Relaxed structures from a DFT study of these cases:
- an O vacancy with added 2 H near the interface of amorphous Al2O3 on amorphous InGaZn4O7
- an O vacancy near the interface of amorphous Al2O3 on amorphous InGaZn4O7

They can include metastable forms and reference structures, such as a clean host or a free molecule. Learned potentials proposed many of the starting structures, and made any amorphous part.

A periodic cell (Al52Ga11H2In11O154Zn44, charge +2), relaxed in r2SCAN:
274
Lattice="11 0 0 0 11 0 0 0 25.5228" pbc="T T T"
Al 3.646 1.4 0.048
Zn 3.614 4.427 0.023
Zn 0.458 1.07 0.112
O 5.553 3.757 0.136
O 8.754 7.946 0.184
In 8.871 5.89 0.31
Zn 5.048 8.713 0.34
Zn 2.114 7.048 0.433
Ga 6.604 0.438 0.54
Al 0.091 4.374 0.506
O 6.969 9.673 0.57
O 3.183 8.878 0.76
Zn 10.51 8.615 0.898
O 5.942 7.201 1.22
O 2.996 5.645 1.373
Zn 8.697 1.893 1.635
H 8.083 4.205 1.553
O 3.982 1.869 1.72
O 10.54 1.456 1.867
O 0.933 7.638 2.07
In 7.645 8.22 2.075
O 6.847 1.259 2.164
In 5.716 3.147 2.246
O 0.178 4.354 2.241
Zn 4.525 6.505 2.302
O 7.963 3.649 2.359
O 8.899 6.531 2.571
Zn 1.503 5.749 2.714
Zn 2.47 8.888 2.67
O 9.633 9.311 2.673
Zn 10.862 10.819 2.883
O 1.771 10.65 2.974
Ga 3.11 0.916 3.067
Zn 0.435 2.654 3.259
O 4.94 4.863 3.256
Zn 10.482 7.637 3.593
O 3.858 7.858 3.62
O 7.006 9.471 3.575
In 9.087 4.808 3.819
Zn 6.299 0.635 3.944
O 2.253 2.352 3.905
O 4.447 10.96 3.873
O 5.566 2.544 4.372
O 2.137 5.416 4.514
Zn 5.311 8.931 4.456
Ga 8.628 9.94 4.491
In 3.558 3.772 4.671
O 10.249 0.024 4.777
O 10.268 3.225 4.769
Zn 5.753 5.737 4.787
O 0.966 8.312 4.862
O 10.272 6.114 5.004
Zn 2.68 7.295 5.117
O 7.692 0.342 5.336
O 7.623 5.115 5.323
O 9.029 8.373 5.38
Zn 0.921 10.197 5.426
O 6.237 7.381 5.599
Zn 4.236 0.409 5.776
In 0.56 4.689 5.792
Zn 9.454 1.518 5.903
Ga 7.977 6.917 5.984
O 4.736 4.649 6.099
In 6.466 3.228 6.223
O 5.15 9.746 6.208
O 2.4 0.141 6.264
In 10.732 7.752 6.589
O 1.983 3.504 6.722
O 3.257 7.74 6.896
Zn 6.673 10.812 6.945
O 5.382 1.445 7.018
Zn 1.582 1.612 7.106
O 8.195 2.399 7.135
Zn 5.3 8.189 7.321
O 0.636 9.429 7.422
O 0.638 6.05 7.5
Zn 2.705 9.542 7.536
O 10.727 1.459 7.567
O 8.82 7.037 7.673
Zn 4.716 5.115 7.984
O 6.274 4.017 8.246
Zn 2.37 6.746 8.27
Zn 9.73 2.842 8.532
O 5.629 6.752 8.549
O 6.803 9.615 8.453
Zn 4.267 1.145 8.586
Ga 2.037 3.809 8.585
Zn 0.029 10.818 8.639
Zn 7.019 2.321 8.81
O 2.612 2.088 8.945
Zn 7.294 5.591 8.945
O 3.866 10.26 8.926
Zn 10.321 5.679 9.009
O 3.173 5.111 9.166
In 8.391 8.515 9.228
O 8.835 4.472 9.302
O 0.446 3.946 9.464
O 9.534 10.163 9.735
O 5.705 1.383 9.943
O 2.333 7.757 9.852
O 8.592 2.049 10.071
Zn 5.722 10.22 10.092
O 10.416 7.168 10.245
O 1.18 10.959 10.233
O 7.538 7.047 10.431
Zn 5.525 7.28 10.409
In 2.862 9.611 10.72
Ga 8.574 0.393 10.857
In 2.131 1.693 11.007
Ga 8.444 3.681 11.102
Ga 1.058 7.29 11.065
Zn 3.464 5.125 11.246
O 6.614 3.926 11.303
O 4.779 8.844 11.259
Ga 5.414 2.492 11.375
Zn 0.435 4.391 11.421
Zn 10.812 10.024 11.43
O 7.202 10.349 11.352
O 3.716 3.206 11.579
O 3.478 0.322 11.822
O 9.618 4.948 11.823
Zn 8.982 6.954 11.759
O 4.934 6.153 11.954
O 1.694 5.797 12.051
O 1.192 8.829 12.066
O 9.785 0.438 12.227
O 0.729 2.655 12.197
Zn 6.472 5.31 12.747
O 9.394 8.65 12.668
O 8.43 2.65 12.857
Zn 4.722 7.848 12.995
Zn 7.744 9.591 13.034
O 5.627 1.63 13.102
Ga 10.164 2.011 13.164
Al 4.116 0.555 13.419
O 7.992 6.24 13.596
Zn 0.004 8.616 13.711
Zn 9.667 5.309 13.781
O 2.991 7.551 13.884
Zn 4.248 3.309 13.976
Al 1.98 6.099 14.032
Ga 7.073 2.446 14.079
O 6.323 8.333 14.109
Zn 1.554 2.68 14.181
O 0.204 6.687 14.233
O 3.186 1.68 14.3
O 6.128 4.09 14.299
O 2.654 4.444 14.253
O 4.208 9.997 14.322
O 10.483 3.728 14.366
O 0.17 1.279 14.473
O 7.181 10.662 14.589
Al 7.561 7.326 14.947
Al 2.839 8.945 14.939
O 1.219 9.656 14.87
Al 5.765 9.783 15.231
Al 0.337 0.022 15.601
O 7.761 1.922 15.722
O 9.019 7.826 15.849
Al 8.111 0.22 15.942
Al 5.831 4.78 16.021
O 4.309 5.726 16.005
O 1.799 6.052 16.025
O 9.675 10.426 15.951
O 4.515 3.281 16.125
Al 10.679 3.772 16.086
Al 0.143 6.725 16.061
Al 2.922 4.444 16.156
O 6.83 6.372 16.225
O 1.413 3.295 16.321
O 5.256 0.194 16.538
O 10.028 5.423 16.527
O 3.158 8.437 16.591
O 6.36 8.956 16.688
O 7.313 4.159 16.959
Al 9.685 8.981 16.976
O 0.804 0.571 17.133
Al 4.735 1.816 17.067
O 0.283 8.207 17.081
O 9.774 2.853 17.221
Al 8.409 5.47 17.399
Al 3.433 6.537 17.371
Al 7.865 2.532 17.494
Al 1.494 2.047 17.607
O 7.699 0.125 17.704
Al 6.345 7.53 17.777
Al 1.879 8.68 17.813
O 3.036 4.744 17.948
Al 6.037 10.314 17.949
O 3.191 1.602 17.952
O 6.078 2.352 18.166
O 4.951 6.635 18.419
O 7.732 6.702 18.519
O 2.368 7.232 18.631
O 9.423 9.49 18.671
O 2.175 10.057 18.83
Al 10.07 3.166 19.026
O 9.103 4.667 19.006
O 8.701 1.989 19.138
O 0.929 2.952 19.054
O 5.922 8.891 19.06
Al 8.899 0.212 19.214
Al 3.276 0.377 19.226
O 5.035 0.189 19.304
Al 2.518 4.26 19.525
Al 5.685 3.148 19.666
O 6.378 4.755 19.965
Al 8.098 5.716 20.02
Al 5.124 5.993 20.049
O 3.907 3.139 20.126
O 1.099 5.346 20.05
Al 9.926 8.553 20.074
O 0.656 8.45 20.153
O 10.641 0.341 20.259
Al 1.952 7.031 20.333
Al 1.141 10.177 20.405
O 9.272 7.034 20.473
Al 4.96 8.714 20.538
O 7.726 10.874 20.54
O 3.528 5.611 20.658
O 2.418 0.44 20.774
Al 6.068 0.402 20.806
O 3.237 8.381 20.986
O 5.92 2.132 21.11
O 10.246 3.212 21.173
O 5.786 7.226 21.175
Al 0.599 4.453 21.429
O 9.465 9.243 21.65
O 5.283 10.043 21.633
Al 10.718 1.467 21.665
Al 4.306 2.664 21.85
O 8.247 5.467 21.859
O 2.158 3.801 22.041
O 1.758 6.66 22.159
Al 8.981 7.198 22.209
Al 8.367 10.552 22.2
O 0.922 10.08 22.348
Al 9.113 4.117 22.465
Al 3.251 5.376 22.535
Al 2.346 0.327 22.552
O 9.237 1.175 22.564
O 3.957 1.174 22.749
O 4.758 4.114 22.837
Al 2.863 8.11 22.757
O 1.07 1.641 22.865
O 10.711 4.886 22.921
O 6.825 0.383 23.009
Al 5.873 7.327 23.03
O 7.621 7.796 23.103
O 4.124 6.892 23.173
O 10.373 7.516 23.282
Al 10.556 9.332 23.337
O 7.712 3.383 23.415
Al 5.062 10.616 23.36
O 3.231 9.859 23.465
Al 7.929 1.625 23.664
Al 0.726 6.373 23.7
Al 1.666 3.218 23.755
O 8.902 9.988 23.87
Al 6.124 4.185 24.026
O 5.743 8.928 24.024
O 2.202 5.091 24.104
O 6.317 5.944 24.269
O 1.8 7.924 24.263
Al 7.686 8.906 24.549
O 3.051 2.781 24.747
O 0.363 2.998 25.042
Al 2.141 9.635 25
O 5.043 0.424 25.075
O 0.278 9.818 25.065
H 6.112 6.236 25.197
O 8.012 1.443 25.375
O 0.19 6.009 25.441
O 2.24 0.365 25.464

A periodic cell (Al52Ga11H2In11O154Zn44, charge +4), relaxed in HSE06:
274
Lattice="11 0 0 0 11 0 0 0 25.5228" pbc="T T T"
O 8.341 7.431 0.06
Zn 0.399 0.812 0.206
Al 3.787 1.478 0.154
Zn 4.154 4.47 0.156
Ga 6.851 0.617 0.409
O 5.947 4.305 0.649
Zn 5.224 8.865 0.636
O 7.142 9.799 0.582
O 3.309 8.964 0.709
Zn 10.275 6.959 0.923
In 7.365 5.753 1.012
O 3.347 5.918 1.16
Zn 8.8 2.329 1.421
O 6.091 7.379 1.641
O 1.165 4.201 1.678
O 10.558 1.554 1.775
O 4.206 1.899 1.787
O 7.108 1.377 2.056
O 0.822 7.489 2.116
In 7.894 8.533 2.135
O 8.096 4.01 2.154
O 8.893 6.602 2.443
In 5.93 3.205 2.458
Zn 1.778 5.824 2.489
Zn 4.555 6.586 2.541
Zn 2.352 8.865 2.504
O 1.803 10.714 2.826
Zn 10.857 10.976 2.948
Zn 0.659 2.876 2.974
O 9.637 9.39 3.009
Ga 3.196 0.936 3.065
O 4.927 4.906 3.432
O 3.795 8.016 3.618
Zn 10.658 7.783 3.677
O 7.048 9.591 3.675
O 4.576 0.031 3.849
Zn 6.508 0.632 3.842
In 8.999 4.908 3.804
O 2.366 2.375 3.908
O 5.917 2.5 4.404
O 10.529 3.644 4.388
O 2.11 5.574 4.437
Zn 5.306 9.034 4.454
In 3.438 3.913 4.723
Ga 8.72 9.98 4.655
O 10.352 0.158 4.864
Zn 5.775 5.751 4.992
O 1.008 8.425 4.954
O 10.014 6.384 5.074
Zn 2.705 7.408 5.136
O 7.644 5.091 5.381
O 7.752 0.346 5.473
Zn 1.013 10.32 5.483
O 6.398 7.426 5.609
Zn 4.363 0.561 5.704
In 0.514 4.952 5.706
O 8.996 8.648 5.875
Ga 8.156 6.925 6.033
Zn 9.414 1.346 6.139
O 2.516 0.302 6.212
O 4.715 4.565 6.154
O 5.015 9.747 6.247
In 6.548 3.224 6.261
O 1.866 3.658 6.673
In 10.792 7.949 6.707
O 3.328 7.708 6.917
Zn 1.591 1.732 7.001
Zn 6.625 10.746 6.955
O 5.457 1.454 7.056
O 8.288 2.484 7.201
Zn 5.43 8.127 7.293
O 0.855 9.53 7.449
Zn 3.005 9.631 7.357
O 0.601 6.176 7.487
O 10.792 1.494 7.622
O 8.796 6.93 7.822
Zn 4.701 5.064 8.041
O 6.278 4 8.255
Zn 2.369 6.841 8.306
O 6.77 9.509 8.421
Ga 1.968 3.889 8.536
Zn 4.264 1.238 8.578
Zn 9.772 2.896 8.585
O 5.617 6.702 8.573
Zn 0.111 10.843 8.622
O 2.607 2.195 8.931
Zn 7.043 2.345 8.85
Zn 7.295 5.602 8.928
O 3.89 10.343 8.938
Zn 10.207 5.754 9.01
O 3.117 5.156 9.165
In 8.354 8.495 9.288
O 0.393 4.031 9.428
O 8.784 4.457 9.393
O 9.588 10.13 9.675
O 5.717 1.355 9.949
O 2.189 7.799 9.916
Zn 5.675 10.191 10.02
O 8.624 2.007 10.098
O 1.232 0.011 10.228
O 10.273 7.154 10.396
Zn 5.502 7.256 10.42
O 7.484 7.059 10.499
In 2.86 9.622 10.643
Ga 8.581 0.322 10.765
In 2.166 1.735 10.993
Ga 8.409 3.631 11.128
Ga 0.948 7.281 11.127
Zn 3.405 5.111 11.214
O 4.718 8.824 11.229
O 7.251 10.193 11.185
O 6.585 3.83 11.32
Ga 5.399 2.41 11.397
Zn 0.379 4.327 11.399
Zn 10.923 10.179 11.371
O 3.715 3.185 11.612
O 3.42 0.293 11.82
O 9.592 4.852 11.872
O 4.872 6.114 11.941
Zn 8.843 6.859 11.86
O 1.62 5.757 12.035
O 0.932 8.797 12.143
O 0.628 2.551 12.155
O 9.641 0.247 12.272
Zn 6.367 5.211 12.722
O 8.379 2.534 12.889
Zn 4.628 7.81 12.961
Zn 7.577 9.716 12.979
O 5.567 1.533 13.111
Ga 10.088 1.87 13.146
Al 4.016 0.505 13.429
O 8.895 8.332 13.38
O 7.908 6.008 13.609
Zn 10.791 8.533 13.723
Zn 9.637 5.158 13.793
O 2.895 7.502 13.83
Zn 4.167 3.255 13.874
Al 1.91 6.039 13.969
O 6.219 8.367 14.025
Ga 7.015 2.346 14.101
Zn 1.434 2.606 14.167
O 2.573 4.383 14.192
O 0.134 6.6 14.25
O 3.094 1.654 14.275
O 6.066 3.98 14.26
O 4.074 9.957 14.339
O 0.085 1.135 14.444
O 10.426 3.602 14.451
Al 7.661 7.455 14.624
O 7.051 10.698 14.606
Al 2.726 8.859 14.923
O 1.089 9.513 14.871
Al 5.653 9.731 15.186
Al 0.224 10.876 15.567
O 7.738 1.895 15.8
Al 5.798 4.785 15.906
O 4.266 5.676 15.89
Al 7.999 0.162 15.977
Al 2.906 4.366 16.042
O 1.787 5.965 15.993
O 6.739 6.455 15.996
O 9.545 10.296 15.96
O 4.496 3.245 16.062
Al 0.183 6.664 16.064
O 8.877 7.608 16.075
Al 10.66 3.765 16.151
O 1.378 3.195 16.274
O 5.151 0.173 16.536
O 10.037 5.414 16.573
O 3.074 8.303 16.555
O 6.174 8.904 16.651
Al 8.276 5.885 16.809
O 7.361 4.311 16.861
Al 4.753 1.82 17.014
Al 9.642 8.887 17.036
O 0.775 0.408 17.074
O 0.246 8.13 17.101
Al 3.398 6.448 17.264
O 9.713 3.005 17.372
Al 1.511 1.866 17.451
Al 7.871 2.704 17.452
Al 6.25 7.465 17.684
O 7.503 10.955 17.682
O 3.013 4.658 17.819
O 3.21 1.571 17.907
Al 1.858 8.553 17.852
Al 5.868 10.211 17.905
O 6.075 2.458 18.151
O 4.98 6.42 18.327
O 7.74 6.604 18.383
O 2.411 7.08 18.606
O 9.379 9.527 18.668
O 2.388 9.954 18.749
O 0.965 2.771 18.893
O 5.768 8.778 19.01
Al 8.554 0.075 19.099
O 8.719 1.815 19.107
Al 10.123 2.972 19.141
Al 3.35 0.349 19.162
Al 2.323 3.985 19.209
O 5.093 0.144 19.332
Al 5.498 3.084 19.666
O 9.222 4.43 19.833
Al 8.428 5.998 19.861
O 3.723 3.157 20.038
Al 5.017 6.01 20.028
O 0.774 8.303 19.964
O 1.186 5.074 20.068
Al 10.167 8.946 20.138
O 6.138 4.639 20.334
Al 1.961 6.808 20.292
O 10.969 10.869 20.348
O 9.372 7.346 20.385
Al 1.607 9.823 20.421
Al 4.867 8.768 20.525
O 7.664 10.741 20.603
O 2.669 0.293 20.774
O 3.478 5.77 20.765
Al 6.036 0.368 20.918
O 3.136 8.516 20.941
O 5.644 2.076 21.133
O 10.575 2.845 21.073
O 5.639 7.266 21.159
Al 0.777 4.173 21.482
Al 10.773 1.119 21.585
Al 9.201 4.198 21.675
O 8.111 5.711 21.688
O 5.226 10.015 21.743
Al 4.047 2.826 21.802
O 9.601 9.303 21.791
Al 8.977 7.465 22.106
Al 6.515 4.655 22.216
O 1.684 6.67 22.152
O 2.282 3.674 22.264
O 1.264 9.634 22.314
Al 8.335 10.434 22.326
Al 2.453 0.14 22.505
O 9.255 1.011 22.471
O 7.821 3.394 22.57
O 4.756 4.281 22.61
O 10.623 4.878 22.583
Al 3.241 5.483 22.584
Al 2.581 8.271 22.689
O 1.064 1.245 22.804
O 3.567 1.533 22.938
O 7.525 8.096 22.868
O 6.812 0.396 22.965
Al 5.781 7.487 22.965
O 4.014 7.076 23.277
O 10.277 7.53 23.318
Al 7.928 1.793 23.353
Al 10.633 9.313 23.463
O 3.369 9.939 23.548
Al 5.186 10.472 23.531
O 6.457 5.875 23.641
Al 0.569 6.357 23.616
Al 2.107 2.474 23.657
H 7.375 6.131 23.785
O 8.923 9.916 24.009
H 10.834 3.225 24.111
O 2.195 5.324 24.213
O 5.786 8.873 24.224
O 1.709 8.038 24.292
Al 7.707 8.802 24.592
O 0.591 2.988 24.66
O 0.399 10.069 24.912
O 3.13 3.007 25.043
Al 2.182 9.735 25.034
O 5.178 0.519 25.068
O 8.034 1.789 25.095
O 10.95 5.716 25.202
Zn 3.062 7.069 25.225
O 2.346 0.537 25.422
Al 1.189 4.504 25.509

A periodic cell (Al52Ga11H2In11O154Zn44, charge +2), relaxed in HSE06:
274
Lattice="11 0 0 0 11 0 0 0 25.5228" pbc="T T T"
Al 3.651 1.411 0.12
Zn 3.902 4.433 0.118
H 9.119 4.483 0.205
O 8.623 7.758 0.194
Zn 0.602 1.425 0.293
Zn 2.249 6.944 0.289
Zn 5.084 8.587 0.41
Al 10.76 4.578 0.464
Ga 6.617 0.44 0.599
Zn 10.522 7.868 0.58
O 3.204 8.868 0.74
O 6.989 9.677 0.66
O 5.673 4.113 0.76
In 7.345 5.389 0.923
O 3.048 5.646 1.381
O 5.973 7.149 1.358
Zn 8.643 2.119 1.614
O 3.938 1.846 1.775
O 10.501 1.505 1.895
O 0.905 7.552 2.086
In 7.754 8.275 2.129
O 6.839 1.245 2.203
O 0.041 4.454 2.203
O 7.854 3.681 2.41
Zn 4.521 6.432 2.436
O 8.417 6.332 2.515
In 5.71 3.096 2.564
Zn 1.511 5.673 2.628
Zn 2.442 8.865 2.629
Zn 10.784 10.797 2.832
O 9.586 9.229 2.955
O 1.726 10.633 2.994
Ga 3.07 0.911 3.132
Zn 0.398 2.764 3.252
O 4.865 4.872 3.517
O 3.834 7.871 3.629
Zn 10.66 7.707 3.651
O 7.011 9.431 3.669
In 8.963 4.763 3.789
O 4.441 10.921 3.835
Zn 6.357 0.429 3.882
O 2.216 2.396 3.903
O 2.019 5.458 4.508
Zn 5.287 8.906 4.502
O 5.411 2.425 4.564
Ga 8.69 9.919 4.598
O 10.31 0.092 4.789
O 10.279 3.353 4.792
In 3.437 3.823 4.816
O 1.013 8.361 4.934
Zn 5.754 5.742 4.999
O 10.012 6.281 4.981
Zn 2.69 7.288 5.129
O 7.709 0.335 5.353
O 7.609 5.023 5.426
Zn 1.034 10.307 5.361
Zn 4.385 0.596 5.7
O 6.398 7.391 5.655
In 0.438 4.841 5.775
O 9.01 8.583 5.812
Zn 9.468 1.509 5.928
Ga 8.165 6.859 5.987
O 2.523 0.286 6.182
O 4.688 4.609 6.23
O 5.053 9.766 6.238
In 6.476 3.228 6.281
O 1.895 3.599 6.695
In 10.807 7.944 6.684
O 3.345 7.707 6.881
Zn 6.674 10.768 6.928
Zn 1.579 1.675 7.021
O 5.489 1.429 7.132
O 8.232 2.406 7.144
Zn 5.434 8.154 7.311
O 0.631 6.161 7.444
O 0.854 9.536 7.418
Zn 2.983 9.621 7.357
O 10.77 1.474 7.583
O 8.838 6.916 7.778
Zn 4.751 5.086 8.098
O 6.311 3.996 8.305
Zn 2.414 6.798 8.263
O 6.792 9.556 8.426
Zn 9.736 2.848 8.521
Zn 4.273 1.175 8.612
Ga 2.025 3.837 8.555
O 5.668 6.731 8.59
Zn 0.126 10.839 8.635
Zn 7.03 2.277 8.808
O 2.623 2.135 8.944
Zn 7.358 5.604 8.898
Zn 10.302 5.715 8.976
O 3.904 10.293 8.952
O 3.152 5.119 9.185
In 8.379 8.505 9.202
O 8.855 4.452 9.339
O 0.447 4.003 9.428
O 9.591 10.117 9.671
O 2.404 7.735 9.885
O 5.721 1.365 9.98
O 8.614 2.021 10.065
Zn 5.731 10.218 10.074
O 10.502 7.132 10.279
O 1.219 10.962 10.261
Zn 5.583 7.282 10.429
O 7.588 7.065 10.454
In 2.89 9.61 10.69
Ga 8.636 0.351 10.789
In 2.178 1.685 10.993
Ga 8.473 3.662 11.086
Ga 1.134 7.262 11.082
Zn 3.5 5.11 11.235
O 4.801 8.845 11.263
O 7.276 10.287 11.267
Ga 5.451 2.472 11.392
O 6.657 3.881 11.363
Zn 0.46 4.386 11.383
Zn 10.847 9.972 11.393
O 3.762 3.192 11.631
Zn 9.05 6.925 11.735
O 3.482 0.31 11.846
O 9.653 4.912 11.829
O 4.974 6.129 11.955
O 1.742 5.767 12.071
O 1.243 8.812 12.065
O 9.811 0.392 12.187
O 0.766 2.64 12.167
O 9.454 8.611 12.673
Zn 6.51 5.294 12.755
O 8.493 2.627 12.86
Zn 4.743 7.825 12.963
Zn 7.82 9.574 12.958
O 5.656 1.606 13.117
Ga 10.215 1.961 13.107
Al 4.141 0.548 13.425
O 8.042 6.187 13.6
Zn 0.071 8.575 13.694
Zn 9.717 5.251 13.766
Zn 4.27 3.294 13.939
O 3.037 7.533 13.892
Ga 7.114 2.44 14.047
Al 2.018 6.081 14.02
O 6.394 8.288 14.062
Zn 1.581 2.667 14.16
O 0.251 6.648 14.225
O 3.226 1.661 14.34
O 6.152 4.056 14.313
O 2.684 4.426 14.262
O 4.278 9.982 14.323
O 0.205 1.243 14.433
O 10.562 3.698 14.378
O 7.256 10.661 14.523
Al 7.638 7.289 14.923
Al 2.894 8.937 14.921
O 1.28 9.634 14.861
Al 5.876 9.723 15.125
Al 0.401 10.998 15.561
O 7.8 1.918 15.69
Al 8.219 0.235 15.842
O 9.13 7.754 15.802
O 4.358 5.706 15.947
O 9.741 10.386 15.896
Al 5.859 4.735 16.022
O 1.843 6.072 16.024
Al 0.147 6.709 16.038
Al 10.731 3.738 16.09
Al 2.973 4.433 16.128
O 4.546 3.251 16.167
O 6.923 6.317 16.217
O 1.471 3.28 16.327
O 10.073 5.379 16.549
O 5.305 0.137 16.561
O 3.189 8.448 16.583
O 6.602 8.935 16.56
Al 9.715 8.952 16.924
O 7.302 4.092 17.026
O 0.863 0.552 17.088
Al 4.742 1.756 17.057
O 0.309 8.19 17.076
O 9.811 2.812 17.209
Al 3.436 6.576 17.269
Al 8.444 5.399 17.396
Al 7.891 2.442 17.498
O 7.822 0.178 17.625
Al 1.55 2.017 17.581
Al 6.447 7.525 17.693
Al 1.891 8.686 17.782
Al 6.26 10.282 17.777
O 3.099 4.789 17.897
O 3.232 1.506 17.988
O 6.071 2.195 18.204
O 4.975 6.737 18.268
O 7.817 6.693 18.509
O 2.383 7.242 18.607
O 9.358 9.388 18.62
O 6.006 8.968 18.882
O 2.082 10.033 18.868
O 0.983 2.939 19.011
Al 10.114 3.108 19.008
O 9.127 4.61 19.021
O 8.735 1.966 19.136
Al 8.913 0.186 19.242
Al 3.162 0.355 19.328
Al 2.564 4.288 19.434
Al 5.654 3.158 19.603
O 6.293 4.803 19.81
O 4.803 10.923 19.769
Al 5.112 6.122 19.895
O 3.887 3.156 20.04
Al 8.041 5.618 19.994
Al 9.823 8.344 19.96
O 1.177 5.284 20.077
O 10.557 0.249 20.23
O 0.559 8.366 20.195
Al 1.985 7.023 20.306
Al 4.902 9.01 20.286
Al 1.019 10.104 20.4
O 7.645 10.943 20.51
O 3.57 5.697 20.589
O 9.227 6.831 20.643
O 2.182 0.481 20.806
O 5.776 7.411 20.893
O 3.215 8.541 20.925
Al 6.038 0.464 21.057
O 5.913 2.238 21.093
O 10.415 3.059 21.174
Al 0.779 4.278 21.41
O 9.197 9.128 21.437
O 7.974 5.041 21.747
Al 10.866 1.243 21.755
Al 4.232 2.779 21.797
O 5.49 9.743 21.841
O 2.392 3.761 22.075
O 1.875 6.722 22.114
Al 8.364 10.524 22.116
Al 9.006 7.53 22.238
Al 9.315 4.018 22.312
O 0.705 10.275 22.399
Al 3.426 5.497 22.486
Al 2.356 0.401 22.584
O 9.347 0.984 22.601
O 4.051 1.145 22.578
O 4.956 4.26 22.609
Al 5.795 7.982 22.608
Al 2.923 8.183 22.696
O 10.811 4.928 22.772
O 6.822 0.448 22.915
Al 6.713 4.417 22.917
O 1.165 1.738 22.972
O 4.306 7.07 23.051
O 7.499 7.638 23.117
O 10.438 7.634 23.237
O 8.029 3.21 23.269
O 3.202 9.946 23.449
Al 5.062 10.664 23.459
Al 0.791 6.424 23.593
Al 10.606 9.402 23.579
Al 8.052 1.528 23.68
O 8.834 9.833 23.783
Al 1.842 3.36 23.864
O 2.396 5.194 24.039
H 7.279 6.334 23.968
O 5.802 9.045 24.14
O 1.896 7.961 24.185
O 6.936 5.481 24.311
O 3.281 2.832 24.732
Al 7.66 8.828 24.671
O 5.064 0.499 25.091
O 0.532 3.249 25.113
Al 2.114 9.639 25.052
O 0.287 9.609 25.206
O 0.274 6.126 25.326
O 2.199 0.42 25.439
O 8.039 1.372 25.381
